Relaxed structures: P21/c BaO2H2(001) on P63mc GaN(10-10)

2 cells of BaO2H2(001) on 6 of GaN(10-10), with [100] along [1-210]; the film is strained by −0.2% and −5.0% in the plane and +2.7% along its normal. The learned potential PET-MAD placed the film on the substrate, for up to three pairs of terminations. DFT then relaxed up to 6 Å on each side of the interface, with the rest of the substrate held and the rest of the film rigid, and the same atoms of each slab alone.

The strained slab of P21/c BaO2H2(001) alone (32 Ba, 64 H and 64 O atoms), relaxed in r2SCAN+rVV10:
160
Lattice="6.3647 0 0 0 15.5482 0 0 0 32" pbc="T T F"
H 5.658 7.657 6.801
H 5.766 15.518 7.073
H 2.906 14.623 7.244
O 5.055 0.124 7.704
Ba 3.116 1.912 7.688
H 3.407 5.245 7.73
O 5.323 7.885 7.674
Ba 3.235 9.585 7.681
O 2.14 14.695 7.829
H 0.002 1.71 7.941
H 0.112 9.496 7.874
H 3.423 12.852 7.86
O 1.986 7.132 7.998
H 1.132 7.589 7.963
O 0.602 2.45 8.136
O 3.821 4.476 8.146
O 0.709 10.227 8.117
O 3.981 12.118 8.152
Ba 0.247 12.788 8.431
Ba 0.159 5.001 8.486
H 5.87 7.458 9.283
H 5.856 15.256 9.253
H 4.525 11.787 9.938
H 4.426 4.048 9.974
H 2.409 3.991 10.134
O 6.078 14.847 10.123
O 3.125 1.705 10.214
O 5.992 7.07 10.177
O 3.169 9.463 10.226
H 2.469 11.753 10.155
Ba 3.314 6.789 10.3
Ba 3.368 14.574 10.282
H 3.875 2.285 10.435
H 3.893 10.072 10.451
O 1.77 4.547 10.599
O 1.828 12.344 10.574
O 5.026 3.857 10.713
O 5.054 11.627 10.74
Ba 0.469 1.804 10.972
Ba 0.483 9.58 10.954
Ba 0.12 13.439 12.33
Ba 0.106 5.673 12.354
O 1.782 15.43 12.543
O 1.776 7.649 12.553
H 4.621 0.054 12.874
O 3.957 5.98 12.931
H 3.037 6.296 12.905
H 4.621 7.828 12.874
O 3.957 13.754 12.931
H 3.037 14.07 12.905
O 5.067 0.908 12.993
O 5.067 8.682 12.993
Ba 3.533 3.298 13.061
Ba 3.533 11.073 13.061
H 2.396 0.286 13.178
O 0.942 3.223 13.221
H 2.396 8.06 13.178
O 0.942 10.997 13.221
H 0.159 3.276 13.823
H 0.159 11.05 13.823
H 3.898 1.022 14.26
H 3.898 8.796 14.26
O 3.117 1.072 14.864
H 1.667 4.009 14.911
O 3.117 8.846 14.864
H 1.667 11.784 14.911
Ba 0.523 0.996 15.018
Ba 0.523 8.77 15.018
O 5.352 3.391 15.084
O 0.101 6.088 15.146
O 5.352 11.165 15.084
O 0.101 13.862 15.146
H 5.796 4.246 15.205
H 1.023 5.779 15.175
H 5.796 12.02 15.205
H 1.023 13.553 15.175
O 2.31 4.377 15.54
O 2.31 12.151 15.54
Ba 3.95 6.404 15.758
Ba 3.95 14.178 15.758
Ba 3.676 2.518 17.069
Ba 3.676 10.293 17.069
O 5.313 0.482 17.289
O 5.313 8.256 17.289
H 1.832 0.357 17.62
H 1.832 8.131 17.62
H 0.237 1.889 17.656
O 1.158 2.202 17.677
O 2.27 7.273 17.743
H 0.237 9.663 17.656
O 1.158 9.976 17.677
O 2.27 15.047 17.743
Ba 0.735 4.884 17.809
Ba 0.735 12.658 17.809
H 5.963 0.124 17.917
H 5.963 7.898 17.917
O 4.508 4.96 17.966
O 4.508 12.734 17.966
H 3.726 4.908 18.569
H 3.726 12.682 18.569
H 1.101 7.162 19.003
H 1.101 14.936 19.003
O 0.321 7.11 19.609
O 0.321 14.884 19.609
H 5.231 4.173 19.658
H 5.231 11.947 19.658
O 2.556 4.79 19.833
Ba 4.093 7.188 19.765
O 2.556 12.564 19.833
Ba 4.093 14.962 19.765
O 3.671 2.095 19.891
H 4.594 2.401 19.913
O 3.671 9.87 19.891
H 4.594 10.175 19.913
H 3.008 3.939 19.953
H 3.008 11.713 19.953
O 5.842 3.781 20.287
O 5.842 11.556 20.287
Ba 1.134 1.767 20.454
Ba 1.134 9.541 20.454
Ba 0.79 5.731 21.869
Ba 0.79 13.505 21.869
O 2.635 7.747 22.136
O 2.635 15.521 22.136
O 5.896 0.73 22.32
O 5.896 8.504 22.32
H 3.764 6.12 22.383
H 3.764 13.894 22.383
Ba 4.277 2.944 22.549
Ba 4.277 10.718 22.549
O 1.592 3.208 22.59
O 4.549 5.62 22.63
O 1.592 10.982 22.59
O 4.549 13.394 22.63
H 5.292 0.133 22.742
H 5.292 7.907 22.742
H 3.284 0.078 22.845
H 3.284 7.852 22.845
H 0.819 3.284 23.184
H 0.819 11.058 23.184
H 2.284 3.962 24.199
H 2.284 11.736 24.199
Ba 1.32 1.056 24.46
O 5.97 3.285 24.546
Ba 1.32 8.83 24.46
O 5.97 11.059 24.546
O 3.847 0.445 24.784
O 0.77 6.337 24.781
O 3.847 8.22 24.784
O 0.77 14.111 24.781
H 4.478 1.177 25.009
H 1.347 5.618 25.033
H 4.478 8.951 25.009
H 1.347 13.393 25.033
H 0.343 3.668 25.056
O 2.656 3.904 25.077
H 0.343 11.442 25.056
O 2.656 11.678 25.077
Ba 4.551 5.667 25.207
Ba 4.551 13.441 25.207
